Relaxed structures: F-43m GaAs(110) on Pnma YScO3(001)

2 cells of GaAs(110) on 1 of YScO3(001), with [001] along [100]; the film is strained by +1.1% and −1.3% in the plane and −0.1% along its normal. The learned potential PET-MAD placed the film on the substrate, for up to three pairs of terminations. DFT then relaxed up to 6 Å on each side of the interface, with the rest of the substrate held and the rest of the film rigid, and the same atoms of each slab alone.

The strained slab of F-43m GaAs(110) alone (24 As and 24 Ga atoms), relaxed in r2SCAN+rVV10:
48
Lattice="5.7148 0 0 0 7.8883 0 0 0 35.84" pbc="T T F"
As 1.58 1.965 6.713
As 1.58 5.91 6.712
Ga 2.786 3.937 7.389
Ga 2.785 7.883 7.388
Ga 0.353 1.97 8.858
Ga 0.353 5.914 8.858
As 4.625 3.941 8.959
As 4.625 7.886 8.958
As 1.736 1.974 10.921
As 1.736 5.918 10.921
Ga 3.183 0.001 10.953
Ga 3.184 3.946 10.952
As 4.616 0.002 12.931
Ga 0.337 1.973 12.931
As 4.616 3.946 12.931
Ga 0.337 5.917 12.931
Ga 3.195 0.001 14.926
As 1.758 1.974 14.926
Ga 3.195 3.945 14.926
As 1.758 5.918 14.926
As 4.616 0.002 16.922
Ga 0.337 1.973 16.922
As 4.616 3.946 16.922
Ga 0.337 5.917 16.922
Ga 3.195 0.001 18.918
As 1.758 1.974 18.918
Ga 3.195 3.945 18.918
As 1.758 5.918 18.918
As 4.616 0.002 20.913
Ga 0.337 1.973 20.913
As 4.616 3.946 20.913
Ga 0.337 5.917 20.913
Ga 3.195 0.001 22.909
As 1.758 1.974 22.909
Ga 3.195 3.945 22.909
As 1.758 5.918 22.909
As 4.59 0.001 24.919
Ga 0.323 1.973 24.886
As 4.59 3.945 24.919
Ga 0.323 5.917 24.886
As 1.768 1.97 26.88
As 1.768 5.914 26.88
Ga 3.21 3.942 26.982
Ga 3.21 7.886 26.982
Ga 5.644 1.966 28.45
Ga 5.644 5.91 28.45
As 4.438 3.937 29.128
As 4.438 7.881 29.128
